Relaxed structures from a DFT study of gaseous VI2; name: vanadium diiodide

They can include metastable forms and fragments. An ion may have rearranged or come apart. Learned potentials proposed many of the starting structures.

The neutral form of VI2 (2 I and 1 V atoms, quartet), relaxed in ωB97X-D3(BJ):
3
pbc="F F F"
V 0 0 0
I -2.136 0.528 1.271
I 2.136 -0.528 -1.271

The cation of VI2 (2 I and 1 V atoms, charge +1, triplet), relaxed in ωB97X-D3(BJ):
3
pbc="F F F"
V -0.409 -0.686 -0.38
I -1.471 0.78 1.206
I 1.88 -0.094 -0.827

The anion of VI2 (2 I and 1 V atoms, charge -1, quintet), relaxed in ωB97X-D3(BJ):
3
pbc="F F F"
V 0 0 0
I -0.562 2.583 -0.349
I 0.562 -2.583 0.35
